Relaxed structures from a DFT study of SiPh(OMe)3 adsorbed on Si(100)-(2×1), with one Cl on each dimer atom

They can include metastable forms and reference structures, such as a clean host or a free molecule. Learned potentials proposed many of the starting structures, and made any amorphous part.

A slab (C9Cl16H46O3Si113), relaxed in r2SCAN+rVV10 with the first 64 atoms held:
187
Lattice="15.3747 0 0 0 15.3747 0 0 0 35" pbc="T T F"
H 1.139 0 5.004
H 2.705 0 5.004
H 4.983 0 5.004
H 6.548 0 5.004
H 8.826 0 5.004
H 10.392 0 5.004
H 12.67 0 5.004
H 14.236 0 5.004
H 1.137 3.844 5
H 2.707 3.844 5
H 4.981 3.844 5
H 6.55 3.844 5
H 8.824 3.844 5
H 10.394 3.844 5
H 12.668 3.844 5
H 14.238 3.844 5
H 1.139 7.687 5.004
H 2.705 7.687 5.004
H 4.983 7.687 5.004
H 6.548 7.687 5.004
H 8.826 7.687 5.004
H 10.392 7.687 5.004
H 12.67 7.687 5.004
H 14.236 7.687 5.004
H 1.137 11.531 5
H 2.707 11.531 5
H 4.981 11.531 5
H 6.55 11.531 5
H 8.824 11.531 5
H 10.394 11.531 5
H 12.668 11.531 5
H 14.238 11.531 5
Si 0 0 5.927
Si 3.844 0 5.927
Si 7.687 0 5.927
Si 11.531 0 5.927
Si 0 3.844 5.927
Si 3.844 3.844 5.927
Si 7.687 3.844 5.927
Si 11.531 3.844 5.927
Si 0 7.687 5.927
Si 3.844 7.687 5.927
Si 7.687 7.687 5.927
Si 11.531 7.687 5.927
Si 0 11.531 5.927
Si 3.844 11.531 5.927
Si 7.687 11.531 5.927
Si 11.531 11.531 5.927
Si 0 1.922 7.286
Si 3.844 1.922 7.286
Si 7.687 1.922 7.286
Si 11.531 1.922 7.286
Si 0 5.766 7.286
Si 3.844 5.766 7.286
Si 7.687 5.766 7.286
Si 11.531 5.766 7.286
Si 0 9.609 7.286
Si 3.844 9.609 7.286
Si 7.687 9.609 7.286
Si 11.531 9.609 7.286
Si 0 13.453 7.286
Si 3.844 13.453 7.286
Si 7.687 13.453 7.286
Si 11.531 13.453 7.286
Si 1.923 1.952 8.642
Si 5.766 1.953 8.644
Si 9.608 1.952 8.643
Si 13.453 1.952 8.642
Si 1.922 5.736 8.642
Si 5.766 5.736 8.644
Si 9.609 5.735 8.643
Si 13.452 5.736 8.642
Si 1.923 9.641 8.643
Si 5.765 9.639 8.646
Si 9.608 9.641 8.643
Si 13.453 9.641 8.643
Si 1.922 13.421 8.643
Si 5.766 13.421 8.644
Si 9.609 13.422 8.645
Si 13.452 13.421 8.643
Si 1.921 -0.001 9.921
Si 5.766 -0.001 9.923
Si 9.609 0 9.925
Si 13.451 -0.002 9.921
Si 1.924 7.689 9.921
Si 5.765 7.687 9.928
Si 9.607 7.689 9.922
Si 13.453 7.689 9.922
Si 1.923 3.843 10.074
Si 5.766 3.845 10.078
Si 9.607 3.842 10.077
Si 13.451 3.844 10.074
Si 1.921 11.53 10.081
Si 5.764 11.531 10.082
Si 9.61 11.531 10.081
Si 13.453 11.531 10.081
Si 7.687 0.001 11.248
Si 11.531 0.001 11.248
Si 0.002 7.691 11.241
Si 3.842 7.686 11.25
Si 7.688 7.686 11.25
Si 11.529 7.69 11.241
Si 3.844 15.372 11.243
Si 15.373 15.372 11.241
Si 0 3.844 11.466
Si 3.844 3.847 11.472
Si 7.687 3.844 11.477
Si 11.529 3.842 11.47
Si 0 11.53 11.481
Si 3.842 11.531 11.48
Si 7.687 11.531 11.478
Si 11.532 11.53 11.479
Si 3.844 1.831 12.716
Si 7.686 1.831 12.731
Si 11.533 1.831 12.729
Si 15.368 1.83 12.713
Si 0.005 5.859 12.712
Si 3.839 5.857 12.732
Si 7.689 5.857 12.733
Si 11.53 5.858 12.714
Si 3.841 9.515 12.732
Si 7.688 9.516 12.731
Si 11.534 9.513 12.73
Si 15.373 9.513 12.731
Si 0 13.548 12.729
Si 3.841 13.547 12.731
Si 7.687 13.546 12.73
Si 11.532 13.546 12.729
Si 1.917 1.225 13.922
Si 5.76 1.212 13.939
Si 9.61 1.212 13.942
Si 13.455 1.216 13.945
Si 1.915 6.47 13.95
Si 5.763 6.475 13.941
Si 9.616 6.475 13.941
Si 13.456 6.457 13.923
Si 1.919 8.89 13.944
Si 5.765 8.895 13.942
Si 9.611 8.894 13.941
Si 13.453 8.877 13.943
Si 1.919 14.181 13.942
Si 5.764 14.168 13.941
Si 9.61 14.167 13.942
Si 13.453 14.172 13.939
Cl 1.902 1.99 15.831
Cl 13.459 5.702 15.826
Cl 5.745 1.916 15.877
Cl 9.615 1.916 15.878
Cl 13.489 1.899 15.881
Cl 1.88 5.754 15.875
Cl 5.759 5.773 15.88
Cl 9.636 5.779 15.88
Cl 1.917 9.599 15.88
Cl 5.766 9.597 15.879
Cl 9.613 9.593 15.88
Cl 13.449 9.558 15.888
Cl 1.917 13.503 15.89
Cl 5.764 13.467 15.879
Cl 9.61 13.464 15.878
Cl 13.459 13.468 15.878
H 0.499 0.572 17.905
H 3.557 3.898 17.982
O 1.564 3.82 18.401
O 14.799 2.135 18.74
H 3.024 2.358 18.684
C 2.897 3.444 18.723
C 15.297 0.807 18.804
H 14.448 0.125 18.86
H 11.04 5.466 19.012
C 12.105 5.666 19.034
C 12.567 6.976 19.002
C 13.934 7.23 19.02
H 11.863 7.799 18.953
H 14.297 8.25 18.983
H 12.643 3.59 19.089
C 13.009 4.611 19.081
C 14.39 4.846 19.101
C 14.835 6.174 19.07
H 0.526 6.382 19.071
Si 0.226 3.461 19.253
H 0.558 0.658 19.683
H 3.17 3.795 19.72
O 0.762 3.219 20.784
H 14.664 2.011 21.633
C 15.243 2.916 21.845
H 14.547 3.742 22.02
H 0.457 2.753 22.748

A slab (C9Cl16H46O3Si113), relaxed in r2SCAN+rVV10 with the first 64 atoms held:
187
Lattice="15.3747 0 0 0 15.3747 0 0 0 35" pbc="T T F"
H 1.139 0 5.004
H 2.705 0 5.004
H 4.983 0 5.004
H 6.548 0 5.004
H 8.826 0 5.004
H 10.392 0 5.004
H 12.67 0 5.004
H 14.236 0 5.004
H 1.137 3.844 5
H 2.707 3.844 5
H 4.981 3.844 5
H 6.55 3.844 5
H 8.824 3.844 5
H 10.394 3.844 5
H 12.668 3.844 5
H 14.238 3.844 5
H 1.139 7.687 5.004
H 2.705 7.687 5.004
H 4.983 7.687 5.004
H 6.548 7.687 5.004
H 8.826 7.687 5.004
H 10.392 7.687 5.004
H 12.67 7.687 5.004
H 14.236 7.687 5.004
H 1.137 11.531 5
H 2.707 11.531 5
H 4.981 11.531 5
H 6.55 11.531 5
H 8.824 11.531 5
H 10.394 11.531 5
H 12.668 11.531 5
H 14.238 11.531 5
Si 0 0 5.927
Si 3.844 0 5.927
Si 7.687 0 5.927
Si 11.531 0 5.927
Si 0 3.844 5.927
Si 3.844 3.844 5.927
Si 7.687 3.844 5.927
Si 11.531 3.844 5.927
Si 0 7.687 5.927
Si 3.844 7.687 5.927
Si 7.687 7.687 5.927
Si 11.531 7.687 5.927
Si 0 11.531 5.927
Si 3.844 11.531 5.927
Si 7.687 11.531 5.927
Si 11.531 11.531 5.927
Si 0 1.922 7.286
Si 3.844 1.922 7.286
Si 7.687 1.922 7.286
Si 11.531 1.922 7.286
Si 0 5.766 7.286
Si 3.844 5.766 7.286
Si 7.687 5.766 7.286
Si 11.531 5.766 7.286
Si 0 9.609 7.286
Si 3.844 9.609 7.286
Si 7.687 9.609 7.286
Si 11.531 9.609 7.286
Si 0 13.453 7.286
Si 3.844 13.453 7.286
Si 7.687 13.453 7.286
Si 11.531 13.453 7.286
Si 1.922 1.952 8.642
Si 5.766 1.952 8.643
Si 9.609 1.953 8.643
Si 13.453 1.952 8.643
Si 1.921 5.736 8.642
Si 5.766 5.736 8.643
Si 9.609 5.736 8.643
Si 13.453 5.736 8.644
Si 1.922 9.641 8.644
Si 5.766 9.641 8.644
Si 9.609 9.64 8.644
Si 13.453 9.641 8.644
Si 1.922 13.421 8.643
Si 5.766 13.421 8.644
Si 9.61 13.422 8.644
Si 13.453 13.423 8.645
Si 1.921 -0.002 9.921
Si 5.766 -0.001 9.922
Si 9.611 0 9.923
Si 13.453 0 9.926
Si 1.922 7.689 9.923
Si 5.766 7.689 9.922
Si 9.608 7.688 9.925
Si 13.452 7.689 9.923
Si 1.921 3.844 10.074
Si 5.766 3.844 10.075
Si 9.61 3.844 10.077
Si 13.452 3.843 10.077
Si 1.923 11.531 10.081
Si 5.765 11.531 10.081
Si 9.608 11.531 10.081
Si 13.454 11.532 10.081
Si 0.001 0 11.247
Si 7.689 -0.001 11.244
Si 11.531 0.002 11.249
Si -0.001 7.69 11.244
Si 3.845 7.689 11.243
Si 7.686 7.686 11.248
Si 11.531 7.688 11.247
Si 3.843 15.372 11.242
Si -0.001 3.843 11.471
Si 3.844 3.844 11.468
Si 7.688 3.844 11.473
Si 11.531 3.844 11.476
Si 0.001 11.532 11.48
Si 3.844 11.531 11.481
Si 7.686 11.531 11.479
Si 11.531 11.532 11.478
Si 0.002 1.831 12.725
Si 3.842 1.83 12.714
Si 7.686 1.83 12.721
Si 11.53 1.831 12.733
Si 0 5.858 12.719
Si 3.845 5.858 12.718
Si 7.685 5.856 12.729
Si 11.531 5.858 12.728
Si 0.002 9.516 12.73
Si 3.844 9.514 12.73
Si 7.685 9.515 12.731
Si 11.531 9.516 12.729
Si 0.003 13.548 12.732
Si 3.844 13.549 12.73
Si 7.685 13.547 12.729
Si 11.531 13.547 12.731
Si 1.926 1.221 13.939
Si 5.762 1.224 13.934
Si 9.604 1.212 13.942
Si 13.456 1.213 13.941
Si 1.922 6.467 13.931
Si 5.762 6.467 13.945
Si 9.608 6.476 13.941
Si 13.456 6.476 13.937
Si 1.923 8.885 13.942
Si 5.764 8.886 13.943
Si 9.609 8.895 13.941
Si 13.454 8.896 13.94
Si 1.925 14.176 13.944
Si 5.765 14.178 13.941
Si 9.607 14.168 13.941
Si 13.454 14.168 13.942
Cl 1.927 5.723 15.844
Cl 5.757 1.949 15.851
Cl 9.594 1.91 15.881
Cl 13.468 1.917 15.879
Cl 1.948 1.958 15.857
Cl 5.737 5.756 15.874
Cl 9.604 5.772 15.877
Cl 13.459 5.774 15.875
Cl 1.927 9.572 15.886
Cl 5.762 9.586 15.883
Cl 9.609 9.598 15.877
Cl 13.454 9.596 15.877
Cl 1.929 13.482 15.886
Cl 5.767 13.482 15.881
Cl 9.606 13.467 15.88
Cl 13.454 13.467 15.88
H 15.36 4.179 18
H 4.279 7.267 18.024
O 1.988 3.977 18.332
H 2.682 6.753 18.598
H 0.469 2.616 18.684
C 0.653 3.694 18.715
O 4.23 5.356 18.756
C 3.756 6.698 18.794
H 4.174 14.601 18.775
C 4.632 0.199 18.913
H 2.764 1.239 18.861
C 6.013 0.309 19.032
C 3.84 1.339 18.962
H 6.634 14.796 18.988
C 4.409 2.609 19.12
C 6.598 1.56 19.192
C 5.802 2.699 19.233
H 7.675 1.648 19.273
H 6.267 3.674 19.34
Si 3.321 4.098 19.252
H 0.441 4.063 19.72
H 3.961 7.146 19.77
O 2.763 4.324 20.776
H 4.337 5.249 21.781
C 3.638 4.414 21.891
H 4.212 3.491 22.016
H 3.034 4.578 22.783

A slab (C9Cl16H46O3Si113), relaxed in r2SCAN+rVV10 with the first 64 atoms held:
187
Lattice="15.3747 0 0 0 15.3747 0 0 0 35" pbc="T T F"
H 1.139 0 5.004
H 2.705 0 5.004
H 4.983 0 5.004
H 6.548 0 5.004
H 8.826 0 5.004
H 10.392 0 5.004
H 12.67 0 5.004
H 14.236 0 5.004
H 1.137 3.844 5
H 2.707 3.844 5
H 4.981 3.844 5
H 6.55 3.844 5
H 8.824 3.844 5
H 10.394 3.844 5
H 12.668 3.844 5
H 14.238 3.844 5
H 1.139 7.687 5.004
H 2.705 7.687 5.004
H 4.983 7.687 5.004
H 6.548 7.687 5.004
H 8.826 7.687 5.004
H 10.392 7.687 5.004
H 12.67 7.687 5.004
H 14.236 7.687 5.004
H 1.137 11.531 5
H 2.707 11.531 5
H 4.981 11.531 5
H 6.55 11.531 5
H 8.824 11.531 5
H 10.394 11.531 5
H 12.668 11.531 5
H 14.238 11.531 5
Si 0 0 5.927
Si 3.844 0 5.927
Si 7.687 0 5.927
Si 11.531 0 5.927
Si 0 3.844 5.927
Si 3.844 3.844 5.927
Si 7.687 3.844 5.927
Si 11.531 3.844 5.927
Si 0 7.687 5.927
Si 3.844 7.687 5.927
Si 7.687 7.687 5.927
Si 11.531 7.687 5.927
Si 0 11.531 5.927
Si 3.844 11.531 5.927
Si 7.687 11.531 5.927
Si 11.531 11.531 5.927
Si 0 1.922 7.286
Si 3.844 1.922 7.286
Si 7.687 1.922 7.286
Si 11.531 1.922 7.286
Si 0 5.766 7.286
Si 3.844 5.766 7.286
Si 7.687 5.766 7.286
Si 11.531 5.766 7.286
Si 0 9.609 7.286
Si 3.844 9.609 7.286
Si 7.687 9.609 7.286
Si 11.531 9.609 7.286
Si 0 13.453 7.286
Si 3.844 13.453 7.286
Si 7.687 13.453 7.286
Si 11.531 13.453 7.286
Si 1.922 1.953 8.642
Si 5.766 1.952 8.643
Si 9.609 1.953 8.644
Si 13.453 1.952 8.644
Si 1.922 5.736 8.642
Si 5.766 5.736 8.643
Si 9.609 5.735 8.644
Si 13.452 5.736 8.643
Si 1.922 9.641 8.643
Si 5.766 9.642 8.643
Si 9.609 9.639 8.645
Si 13.453 9.641 8.644
Si 1.921 13.421 8.642
Si 5.766 13.422 8.644
Si 9.609 13.422 8.644
Si 13.452 13.423 8.644
Si 1.919 -0.001 9.92
Si 5.764 0 9.923
Si 9.61 0 9.924
Si 13.452 0 9.925
Si 1.922 7.689 9.922
Si 5.767 7.689 9.922
Si 9.609 7.686 9.926
Si 13.452 7.688 9.923
Si 1.921 3.845 10.075
Si 5.767 3.844 10.076
Si 9.609 3.845 10.079
Si 13.451 3.844 10.077
Si 1.921 11.531 10.08
Si 5.765 11.532 10.08
Si 9.609 11.531 10.08
Si 13.453 11.532 10.081
Si 0 0 11.246
Si 3.84 -0.001 11.242
Si 7.687 0 11.245
Si 11.53 0.002 11.25
Si -0.001 7.689 11.243
Si 3.846 7.691 11.242
Si 7.686 7.686 11.249
Si 11.532 7.686 11.249
Si -0.001 3.844 11.471
Si 3.844 3.845 11.469
Si 7.687 3.845 11.475
Si 11.531 3.844 11.477
Si 0.001 11.533 11.479
Si 3.843 11.533 11.478
Si 7.687 11.53 11.477
Si 11.531 11.531 11.478
Si 0 1.831 12.723
Si 3.841 1.831 12.716
Si 7.686 1.83 12.724
Si 11.53 1.831 12.733
Si 0.001 5.859 12.72
Si 3.847 5.86 12.717
Si 7.685 5.857 12.731
Si 11.532 5.857 12.732
Si 0 9.517 12.727
Si 3.845 9.517 12.727
Si 7.686 9.515 12.73
Si 11.532 9.516 12.73
Si 0.003 13.548 12.733
Si 3.84 13.549 12.728
Si 7.687 13.546 12.727
Si 11.53 13.546 12.73
Si 1.922 1.226 13.942
Si 5.76 1.215 13.931
Si 9.605 1.212 13.942
Si 13.456 1.212 13.941
Si 1.926 6.476 13.927
Si 5.761 6.473 13.945
Si 9.608 6.476 13.943
Si 13.458 6.475 13.941
Si 1.923 8.894 13.938
Si 5.765 8.894 13.944
Si 9.609 8.896 13.943
Si 13.454 8.895 13.943
Si 1.923 14.181 13.946
Si 5.764 14.171 13.935
Si 9.607 14.167 13.942
Si 13.453 14.168 13.942
Cl 1.934 5.751 15.85
Cl 1.914 1.947 15.867
Cl 5.718 1.939 15.853
Cl 9.589 1.915 15.88
Cl 13.479 1.914 15.876
Cl 5.736 5.761 15.876
Cl 9.602 5.772 15.88
Cl 13.472 5.764 15.876
Cl 1.922 9.591 15.876
Cl 5.764 9.598 15.879
Cl 9.609 9.598 15.879
Cl 13.456 9.595 15.88
Cl 1.931 13.493 15.89
Cl 5.764 13.463 15.871
Cl 9.605 13.465 15.878
Cl 13.454 13.467 15.879
H 3.532 0.428 17.876
H 6.836 3.861 17.941
H 5.219 15.34 18.174
H 0.241 5.473 18.394
C 4.232 0.059 18.633
O 4.998 3.303 18.642
H 13.912 3.688 18.562
C 0.538 4.466 18.661
C 6.408 3.397 18.83
C 14.955 3.462 18.755
H 2.615 4.966 18.828
C 1.874 4.177 18.909
H 6.857 2.407 18.96
H 3.902 14.447 18.963
C 15.335 2.17 19.1
H 14.591 1.385 19.172
C 2.28 2.883 19.262
C 1.298 1.888 19.356
H 1.583 0.878 19.634
Si 4.041 2.527 19.711
H 6.64 4.009 19.704
O 4.298 0.915 19.765
O 4.436 3.09 21.188
C 3.854 2.595 22.384
H 2.77 2.756 22.389
H 4.055 1.527 22.504
H 4.292 3.137 23.222

A slab (C9Cl16H46O3Si113), relaxed in r2SCAN+rVV10 with the first 64 atoms held:
187
Lattice="15.3747 0 0 0 15.3747 0 0 0 35" pbc="T T F"
H 1.139 0 5.004
H 2.705 0 5.004
H 4.983 0 5.004
H 6.548 0 5.004
H 8.826 0 5.004
H 10.392 0 5.004
H 12.67 0 5.004
H 14.236 0 5.004
H 1.137 3.844 5
H 2.707 3.844 5
H 4.981 3.844 5
H 6.55 3.844 5
H 8.824 3.844 5
H 10.394 3.844 5
H 12.668 3.844 5
H 14.238 3.844 5
H 1.139 7.687 5.004
H 2.705 7.687 5.004
H 4.983 7.687 5.004
H 6.548 7.687 5.004
H 8.826 7.687 5.004
H 10.392 7.687 5.004
H 12.67 7.687 5.004
H 14.236 7.687 5.004
H 1.137 11.531 5
H 2.707 11.531 5
H 4.981 11.531 5
H 6.55 11.531 5
H 8.824 11.531 5
H 10.394 11.531 5
H 12.668 11.531 5
H 14.238 11.531 5
Si 0 0 5.927
Si 3.844 0 5.927
Si 7.687 0 5.927
Si 11.531 0 5.927
Si 0 3.844 5.927
Si 3.844 3.844 5.927
Si 7.687 3.844 5.927
Si 11.531 3.844 5.927
Si 0 7.687 5.927
Si 3.844 7.687 5.927
Si 7.687 7.687 5.927
Si 11.531 7.687 5.927
Si 0 11.531 5.927
Si 3.844 11.531 5.927
Si 7.687 11.531 5.927
Si 11.531 11.531 5.927
Si 0 1.922 7.286
Si 3.844 1.922 7.286
Si 7.687 1.922 7.286
Si 11.531 1.922 7.286
Si 0 5.766 7.286
Si 3.844 5.766 7.286
Si 7.687 5.766 7.286
Si 11.531 5.766 7.286
Si 0 9.609 7.286
Si 3.844 9.609 7.286
Si 7.687 9.609 7.286
Si 11.531 9.609 7.286
Si 0 13.453 7.286
Si 3.844 13.453 7.286
Si 7.687 13.453 7.286
Si 11.531 13.453 7.286
Si 1.921 1.952 8.642
Si 5.766 1.952 8.642
Si 9.61 1.952 8.643
Si 13.453 1.953 8.643
Si 1.922 5.736 8.642
Si 5.766 5.736 8.643
Si 9.609 5.735 8.643
Si 13.452 5.736 8.643
Si 1.921 9.641 8.643
Si 5.766 9.641 8.644
Si 9.61 9.641 8.643
Si 13.453 9.64 8.645
Si 1.922 13.421 8.643
Si 5.766 13.42 8.643
Si 9.609 13.423 8.645
Si 13.452 13.421 8.644
Si 9.609 0.001 9.926
Si 13.452 -0.001 9.922
Si 1.92 7.689 9.922
Si 5.765 7.689 9.922
Si 9.61 7.688 9.922
Si 13.453 7.688 9.926
Si 1.922 15.373 9.921
Si 5.768 15.373 9.921
Si 1.921 3.843 10.074
Si 5.767 3.844 10.074
Si 9.61 3.842 10.077
Si 13.452 3.845 10.077
Si 1.923 11.53 10.081
Si 5.765 11.53 10.081
Si 9.609 11.531 10.081
Si 13.454 11.531 10.081
Si 7.687 0.001 11.249
Si 11.532 0.001 11.248
Si 0.001 7.687 11.248
Si 3.841 7.689 11.242
Si 7.688 7.689 11.243
Si 11.53 7.686 11.248
Si -0.001 15.372 11.243
Si 3.846 15.371 11.24
Si -0.001 3.847 11.471
Si 3.844 3.844 11.466
Si 7.689 3.841 11.472
Si 11.531 3.844 11.476
Si 0.002 11.53 11.479
Si 3.844 11.529 11.48
Si 7.686 11.53 11.479
Si 11.531 11.531 11.478
Si -0.001 1.831 12.716
Si 3.851 1.829 12.712
Si 7.685 1.831 12.73
Si 11.532 1.831 12.731
Si 0.003 5.857 12.729
Si 3.839 5.857 12.714
Si 7.688 5.857 12.716
Si 11.529 5.857 12.731
Si 0.003 9.514 12.732
Si 3.845 9.512 12.732
Si 7.684 9.514 12.73
Si 11.53 9.516 12.73
Si 0.003 13.547 12.73
Si 3.844 13.546 12.728
Si 7.686 13.546 12.729
Si 11.532 13.546 12.73
Si 1.926 1.222 13.92
Si 5.762 1.215 13.947
Si 9.608 1.212 13.941
Si 13.459 1.212 13.939
Si 1.926 6.467 13.948
Si 5.762 6.458 13.926
Si 9.603 6.475 13.94
Si 13.454 6.476 13.94
Si 1.924 8.887 13.945
Si 5.765 8.877 13.943
Si 9.607 8.894 13.941
Si 13.453 8.895 13.941
Si 1.924 14.179 13.939
Si 5.765 14.17 13.941
Si 9.609 14.167 13.941
Si 13.455 14.168 13.941
Cl 1.957 1.964 15.834
Cl 5.758 5.711 15.834
Cl 5.726 1.91 15.88
Cl 9.605 1.915 15.878
Cl 13.477 1.918 15.877
Cl 1.938 5.748 15.872
Cl 9.587 5.776 15.879
Cl 13.452 5.774 15.879
Cl 1.926 9.592 15.882
Cl 5.769 9.561 15.887
Cl 9.607 9.595 15.879
Cl 13.451 9.598 15.878
Cl 1.929 13.503 15.888
Cl 5.761 13.465 15.879
Cl 9.609 13.464 15.878
Cl 13.456 13.467 15.879
H 15.229 4.041 18.046
H 4.128 0.249 18.116
H 0.593 2.455 18.316
O 3.796 2.224 18.484
H 2.466 0.624 18.602
O 1.825 4.121 18.57
C 0.558 3.489 18.67
C 3.518 0.863 18.779
H 2.972 6.477 18.922
H 4.628 8.304 18.883
C 4.029 6.245 18.992
C 6.319 6.987 19.04
C 4.961 7.276 18.968
H 7.047 7.789 19.011
C 4.436 4.908 19.087
C 6.742 5.666 19.133
Si 3.205 3.539 19.229
H 6.149 3.609 19.218
C 5.809 4.638 19.156
H 7.801 5.438 19.177
H 0.198 3.491 19.703
H 3.764 0.634 19.819
O 2.921 3.07 20.773
H 1.618 4.564 21.427
C 2.489 3.991 21.763
H 3.288 4.693 22.018
H 2.215 3.428 22.655

The free adsorbate (C9H14O3Si), relaxed in r2SCAN+rVV10:
27
C9H14O3Si
Si 0.531 -0.494 -0.165
C -2.052 0.664 -0.406
C -2.948 1.724 -0.477
C -2.479 3.032 -0.474
C -1.113 3.279 -0.4
C -0.22 2.218 -0.328
C -0.673 0.893 -0.33
H -2.422 -0.355 -0.421
H -4.012 1.529 -0.54
H -3.178 3.859 -0.532
H -0.745 4.298 -0.403
H 0.845 2.42 -0.28
C 0.226 -0.962 2.45
O 1.097 -0.689 1.363
H -0.481 -0.141 2.604
H -0.341 -1.884 2.283
H 0.831 -1.079 3.348
C 0.337 -3.117 -0.652
O -0.279 -1.839 -0.622
H -0.446 -3.874 -0.707
H 0.936 -3.297 0.247
H 0.981 -3.215 -1.53
C 3.175 -0.616 -0.788
O 1.85 -0.184 -1.06
H 3.41 -0.523 0.274
H 3.314 -1.657 -1.092
H 3.857 0.009 -1.364
